Relaxed structures: BaCrO4

Hydrostatic pressure was applied to BaCrO4. The atoms and the lattice relaxed at each pressure.

BaCrO4 (I41/a), relaxed in HSE06 (VASP):
{"group": "I4_1/a", "origin": 2, "cell": {"a": 5.344, "c": 13.216}, "sites": [["Ba", "4a", 0, 0.25, 0.125], ["Cr", "4b", 0, 0.25, 0.625], ["O", "16f", 0.0782, 0.4897, 0.6946]]}

BaCrO4 (I41/a), at 2.5 GPa, relaxed in HSE06 (VASP):
{"group": "I4_1/a", "origin": 2, "cell": {"a": 5.279, "c": 13.059}, "sites": [["Ba", "4a", 0, 0.25, 0.125], ["Cr", "4b", 0, 0.25, 0.625], ["O", "16f", 0.0779, 0.4923, 0.6954]]}

BaCrO4 (I41/a), at 2.5 GPa, relaxed in PBEsol (VASP):
{"group": "I4_1/a", "origin": 2, "cell": {"a": 5.228, "c": 12.971}, "sites": [["Ba", "4a", 0, 0.25, 0.125], ["Cr", "4b", 0, 0.25, 0.625], ["O", "16f", 0.0798, 0.4968, 0.6967]]}

BaCrO4 (I41/a), at 2.5 GPa, relaxed in r2SCAN (VASP):
{"group": "I4_1/a", "origin": 2, "cell": {"a": 5.276, "c": 13.102}, "sites": [["Ba", "4a", 0, 0.25, 0.125], ["Cr", "4b", 0, 0.25, 0.625], ["O", "16f", 0.0769, 0.4967, 0.6963]]}

BaCrO4 (I41/a), at 5 GPa, relaxed in HSE06 (VASP):
{"group": "I4_1/a", "origin": 2, "cell": {"a": 5.223, "c": 12.94}, "sites": [["Ba", "4b", 0, 0.25, 0.625], ["Cr", "4a", 0, 0.25, 0.125], ["O", "16f", 0.0775, 0.4946, 0.196]]}

BaCrO4 (I41/a), at 5 GPa, relaxed in PBEsol (VASP):
{"group": "I4_1/a", "origin": 2, "cell": {"a": 5.172, "c": 12.874}, "sites": [["Ba", "4b", 0, 0.25, 0.625], ["Cr", "4a", 0, 0.25, 0.125], ["O", "16f", 0.0791, 0.4991, 0.1972]]}

BaCrO4 (I41/a), at 5 GPa, relaxed in r2SCAN (VASP):
{"group": "I4_1/a", "origin": 2, "cell": {"a": 5.221, "c": 12.999}, "sites": [["Ba", "4b", 0, 0.25, 0.625], ["Cr", "4a", 0, 0.25, 0.125], ["O", "16f", 0.0765, 0.4989, 0.1968]]}

BaCrO4 (I41/a), at 10 GPa, relaxed in HSE06 (VASP):
{"group": "I4_1/a", "origin": 2, "cell": {"a": 5.13, "c": 12.763}, "sites": [["Ba", "4a", 0, 0.25, 0.125], ["Cr", "4b", 0, 0.25, 0.625], ["O", "16f", 0.077, 0.4982, 0.6969]]}

BaCrO4 (I41/a), at 10 GPa, relaxed in PBEsol (VASP):
{"group": "I4_1/a", "origin": 2, "cell": {"a": 5.08, "c": 12.724}, "sites": [["Ba", "4a", 0, 0.25, 0.125], ["Cr", "4b", 0, 0.25, 0.625], ["O", "16f", 0.0781, 0.0028, 0.302]]}

BaCrO4 (I41/a), at 10 GPa, relaxed in r2SCAN (VASP):
{"group": "I4_1/a", "origin": 2, "cell": {"a": 5.129, "c": 12.839}, "sites": [["Ba", "4b", 0, 0.25, 0.625], ["Cr", "4a", 0, 0.25, 0.125], ["O", "16f", 0.0761, 0.0023, 0.8023]]}
